Relaxed structures from a DFT study of an adlayer of OH on Co(0001)

They can include metastable forms and reference structures, such as a clean host or a free molecule. Learned potentials proposed many of the starting structures, and made any amorphous part.

A slab (Co64H16O16, net moment 106.5 μB), relaxed in rev-vdW-DF2 with the first 32 atoms held:
96
Lattice="9.913 0 0 -4.9565 8.5849 0 0 0 22.5" pbc="T T F"
Co 0 1.431 6
Co 2.478 1.431 6
Co 4.957 1.431 6
Co 7.435 1.431 6
Co -1.239 3.577 6
Co 1.239 3.577 6
Co 3.717 3.577 6
Co 6.196 3.577 6
Co -2.478 5.723 6
Co 0 5.723 6
Co 2.478 5.723 6
Co 4.957 5.723 6
Co -3.717 7.87 6
Co -1.239 7.87 6
Co 1.239 7.87 6
Co 3.717 7.87 6
Co 1.239 0.715 8.001
Co 3.717 0.715 8.001
Co 6.196 0.715 8.001
Co 8.674 0.715 8.001
Co 0 2.862 8.001
Co 2.478 2.862 8.001
Co 4.957 2.862 8.001
Co 7.435 2.862 8.001
Co -1.239 5.008 8.001
Co 1.239 5.008 8.001
Co 3.717 5.008 8.001
Co 6.196 5.008 8.001
Co -2.478 7.154 8.001
Co 0 7.154 8.001
Co 2.478 7.154 8.001
Co 4.957 7.154 8.001
Co 4.928 1.423 9.946
Co 2.458 1.401 9.981
Co 0.053 1.478 10.045
Co -1.267 3.527 10.026
Co 6.205 3.519 9.978
Co 1.184 3.628 10.009
Co 3.703 3.587 9.974
Co 4.953 5.724 10.046
Co -2.483 5.783 9.957
Co 0.022 5.755 10.005
Co -1.262 7.864 10.019
Co 1.254 7.86 10.011
Co 3.752 7.856 10.01
Co 7.475 1.403 10.064
Co 2.483 5.74 10.057
Co -3.737 7.9 10.253
Co 2.36 2.819 11.798
Co 6.381 4.862 11.843
Co -1.231 4.95 11.812
Co 3.685 0.713 11.898
Co 6.025 0.744 11.9
Co 4.914 2.82 11.948
Co 9.178 0.528 11.988
Co 3.625 4.852 12.042
Co -0.053 7.187 12.04
Co 2.698 7.12 12.103
Co 7.437 2.705 12.239
Co 1.296 5.075 12.224
Co -2.419 7.012 12.201
Co -0.081 2.931 12.322
Co 5.073 6.849 12.27
Co 1.484 0.755 12.586
O 7.544 0.286 12.928
O 5.106 4.337 13.005
O 1.28 6.68 13.107
O -0.168 4.596 13.231
O 5.849 2.009 13.383
O 1.421 2.518 13.472
O -1.028 7.008 13.686
O 3.16 0.734 13.775
O -1.399 2.544 13.838
O 2.632 4.549 13.802
O -3.555 6.624 13.755
O 3.773 6.754 13.754
O 0.102 0.343 13.945
H 7.356 0.28 13.929
H 1.838 3.305 13.983
H -0.844 6.115 14.061
H -1.506 8.424 14.103
H 5.328 2.292 14.236
H 2.888 5.404 14.239
H 4.05 7.609 14.186
H -0.209 1.199 14.327
H -3.709 7.428 14.305
H -1.562 3.366 14.375
H -2.978 5.302 14.798
H 3.68 1.883 14.875
H 3.92 3.418 14.994
H 1.226 7.679 15.01
O 4.285 2.561 15.314
O -2.455 4.662 15.35
O 1.771 8.408 15.375
H 6.096 0.485 15.711
H 6.801 4.221 15.914

A slab (Co64H16O16, net moment 101.5 μB), relaxed in rev-vdW-DF2 with the first 32 atoms held:
96
Lattice="9.913 0 0 -4.9565 8.5849 0 0 0 22.5" pbc="T T F"
Co 0 1.431 6
Co 2.478 1.431 6
Co 4.957 1.431 6
Co 7.435 1.431 6
Co -1.239 3.577 6
Co 1.239 3.577 6
Co 3.717 3.577 6
Co 6.196 3.577 6
Co -2.478 5.723 6
Co 0 5.723 6
Co 2.478 5.723 6
Co 4.957 5.723 6
Co -3.717 7.87 6
Co -1.239 7.87 6
Co 1.239 7.87 6
Co 3.717 7.87 6
Co 1.239 0.715 8.001
Co 3.717 0.715 8.001
Co 6.196 0.715 8.001
Co 8.674 0.715 8.001
Co 0 2.862 8.001
Co 2.478 2.862 8.001
Co 4.957 2.862 8.001
Co 7.435 2.862 8.001
Co -1.239 5.008 8.001
Co 1.239 5.008 8.001
Co 3.717 5.008 8.001
Co 6.196 5.008 8.001
Co -2.478 7.154 8.001
Co 0 7.154 8.001
Co 2.478 7.154 8.001
Co 4.957 7.154 8.001
Co -0.018 5.708 9.928
Co 0.024 1.425 10.014
Co 4.946 1.425 10
Co 7.43 1.427 10.012
Co -1.26 3.576 10.009
Co 1.234 3.559 9.996
Co 3.688 3.607 10.05
Co 6.171 3.578 10.011
Co 2.496 5.737 9.966
Co -1.266 7.886 10.012
Co 1.242 7.893 9.955
Co 3.745 7.876 9.996
Co 2.503 1.45 10.105
Co -2.491 5.717 10.075
Co 4.957 5.746 10.081
Co -3.706 7.884 10.058
Co 1.249 5.032 11.834
Co 0.02 7.082 11.798
Co 4.873 2.786 11.903
Co 2.453 7.167 11.946
Co 6.12 0.725 12.035
Co 8.753 0.706 12.013
Co -0.011 2.871 12.005
Co 7.371 2.855 12.014
Co -1.111 4.995 12.042
Co 3.772 0.565 12.145
Co 1.327 0.743 12.117
Co 6.098 4.88 12.078
Co -2.481 7.067 12.095
Co 5.044 7.245 12.128
Co 3.745 5.07 12.234
Co 2.527 2.985 12.271
O 7.429 0.022 13.024
O 1.158 2.239 13.174
O 3.663 6.636 13.151
O 8.682 2.113 13.271
O -2.408 4.321 13.26
O 2.215 4.541 13.258
O -0.896 6.449 13.343
O -3.748 6.858 13.647
O 2.502 0.312 13.682
O 5.143 0.447 13.662
O 3.86 2.546 13.67
O 4.999 4.652 13.787
H 4.84 1.324 14.026
H 4.141 3.429 14.067
H -0.3 6.511 14.148
H -3.39 7.676 14.092
H 2.655 1.156 14.166
H 5.214 5.535 14.184
H -0.982 2.107 14.257
H 7.392 4.339 14.277
H 1.876 6.767 14.717
H 0.805 7.875 14.793
H 1.611 4.189 14.874
O 1.035 6.978 15.173
O -0.681 2.371 15.816
H 0.098 3.042 15.832
O 1.216 4.132 15.784
O 7.188 4.179 15.827
H 6.269 3.862 15.874
H 0.93 5.051 15.964
H 7.773 3.413 16.052
H -0.4 1.587 16.315

A slab (Co64H16O16, net moment 104.1 μB), relaxed in rev-vdW-DF2 with the first 32 atoms held:
96
Lattice="9.913 0 0 -4.9565 8.5849 0 0 0 22.5" pbc="T T F"
Co 0 1.431 6
Co 2.478 1.431 6
Co 4.957 1.431 6
Co 7.435 1.431 6
Co -1.239 3.577 6
Co 1.239 3.577 6
Co 3.717 3.577 6
Co 6.196 3.577 6
Co -2.478 5.723 6
Co 0 5.723 6
Co 2.478 5.723 6
Co 4.957 5.723 6
Co -3.717 7.87 6
Co -1.239 7.87 6
Co 1.239 7.87 6
Co 3.717 7.87 6
Co 1.239 0.715 8.001
Co 3.717 0.715 8.001
Co 6.196 0.715 8.001
Co 8.674 0.715 8.001
Co 0 2.862 8.001
Co 2.478 2.862 8.001
Co 4.957 2.862 8.001
Co 7.435 2.862 8.001
Co -1.239 5.008 8.001
Co 1.239 5.008 8.001
Co 3.717 5.008 8.001
Co 6.196 5.008 8.001
Co -2.478 7.154 8.001
Co 0 7.154 8.001
Co 2.478 7.154 8.001
Co 4.957 7.154 8.001
Co 2.482 1.431 9.981
Co 4.974 1.44 9.964
Co 7.446 1.442 10.018
Co 0.002 1.465 10.032
Co -1.224 3.56 10.037
Co 1.229 3.556 10.008
Co 3.706 3.583 9.959
Co 6.217 3.583 10.025
Co -2.495 5.738 9.997
Co 2.482 5.741 9.959
Co -0.006 5.772 10.008
Co -1.225 7.858 10.026
Co 1.21 7.878 10.013
Co 3.727 7.857 10.044
Co 4.961 5.73 10.091
Co -3.733 7.861 10.08
Co 2.469 2.837 11.913
Co -1.296 5.01 11.898
Co 1.263 5.004 11.855
Co 8.736 0.621 11.968
Co 1.228 0.718 11.996
Co 3.777 0.682 11.974
Co 4.906 2.867 11.952
Co 3.643 4.985 11.982
Co 2.386 7.117 11.955
Co 6.262 0.683 12.084
Co 7.569 2.861 12.098
Co 6.254 5.002 12.08
Co -2.45 7.124 12.072
Co 0.074 2.935 12.364
Co 4.919 7.1 12.399
Co 0.009 6.786 13.026
O 2.541 0.153 13.139
O 6.115 2.199 13.062
O 0 8.562 13.124
O -0.005 4.917 13.224
O 4.814 4.183 13.265
O 3.353 6.291 13.399
O 0.087 0.247 13.493
O 7.451 0.177 13.461
O -3.501 6.312 13.504
O 1.739 2.828 13.724
O -1.262 2.51 13.789
H 7.574 1.01 13.991
H -0.327 0.941 14.068
H 1.88 1.926 14.08
H 4.767 3.931 14.242
H 2.994 5.835 14.238
H -3.1 6.448 14.421
H -1.502 3.169 14.504
H 1.881 4.187 14.769
O 0.231 6.798 14.94
H 0.554 7.708 15.096
O 2.197 4.961 15.325
H 1.416 5.591 15.37
H -1.22 6.707 15.498
H 4.189 2.649 15.798
O 4.504 3.569 15.814
O -2.195 6.535 15.787
H 6.648 3.616 15.926
O 7.61 3.781 15.942
H 3.688 4.121 15.943
H -2.235 4.76 16.039
H -2.445 7.229 16.417

A slab (Co64H16O16, net moment 106.3 μB), relaxed in rev-vdW-DF2 with the first 32 atoms held:
96
Lattice="9.913 0 0 -4.9565 8.5849 0 0 0 22.5" pbc="T T F"
Co 0 1.431 6
Co 2.478 1.431 6
Co 4.957 1.431 6
Co 7.435 1.431 6
Co -1.239 3.577 6
Co 1.239 3.577 6
Co 3.717 3.577 6
Co 6.196 3.577 6
Co -2.478 5.723 6
Co 0 5.723 6
Co 2.478 5.723 6
Co 4.957 5.723 6
Co -3.717 7.87 6
Co -1.239 7.87 6
Co 1.239 7.87 6
Co 3.717 7.87 6
Co 1.239 0.715 8.001
Co 3.717 0.715 8.001
Co 6.196 0.715 8.001
Co 8.674 0.715 8.001
Co 0 2.862 8.001
Co 2.478 2.862 8.001
Co 4.957 2.862 8.001
Co 7.435 2.862 8.001
Co -1.239 5.008 8.001
Co 1.239 5.008 8.001
Co 3.717 5.008 8.001
Co 6.196 5.008 8.001
Co -2.478 7.154 8.001
Co 0 7.154 8.001
Co 2.478 7.154 8.001
Co 4.957 7.154 8.001
Co 2.471 1.437 9.995
Co 4.965 1.432 9.998
Co -1.268 3.572 9.992
Co 1.262 3.591 10.02
Co 3.711 3.573 9.976
Co 6.217 3.561 10.012
Co -2.459 5.742 9.984
Co 2.453 5.715 9.984
Co 4.97 5.752 9.993
Co -1.246 7.846 10.018
Co -3.707 7.903 10.015
Co 1.191 7.886 10.031
Co 3.74 7.911 10
Co -0.02 1.419 10.057
Co 7.439 1.407 10.149
Co 0.017 5.722 10.088
Co 0.008 2.909 11.845
Co 2.542 7.169 11.802
Co 3.753 0.678 11.913
Co 3.784 5.018 11.904
Co 6.269 4.982 11.924
Co 2.532 2.906 12.014
Co 4.97 2.911 11.968
Co -1.226 4.924 12.015
Co -2.55 7.094 12.028
Co 4.994 7.162 12.001
Co 1.193 0.731 12.057
Co 7.457 2.834 12.152
Co 6.26 0.581 12.265
Co 1.417 5.008 12.274
Co 0.067 7.072 12.268
Co 8.744 0.831 12.541
O 2.571 1.41 13.013
O 5.027 4.329 13.141
O 6.022 2.174 13.166
O -1.427 6.285 13.317
O 3.645 6.542 13.264
O 4.709 0.055 13.362
O -0.033 4.137 13.441
O -3.77 6.887 13.561
O 2.459 3.901 13.72
O 0.321 0.587 13.828
O 1.04 6.278 13.819
O 7.413 0.016 13.91
O 8.236 2.388 13.9
H 3.355 4.22 13.97
H 3.446 7.236 13.957
H -3.982 7.766 14.008
H -0.881 2.946 14.069
H 0.268 4.85 14.081
H -1.774 5.895 14.194
H 1.603 6.995 14.185
H 4.536 0.472 14.301
H 0.625 1.302 14.443
H 7.424 0.812 14.489
H 6.458 5.305 14.844
H 1.904 2.989 14.912
H 7.348 4.027 14.875
H 4.837 2.132 15.188
O -2.624 4.943 15.228
O 4.366 1.346 15.53
H 3.415 1.618 15.618
O 1.671 2.268 15.589
H 1.304 2.717 16.368
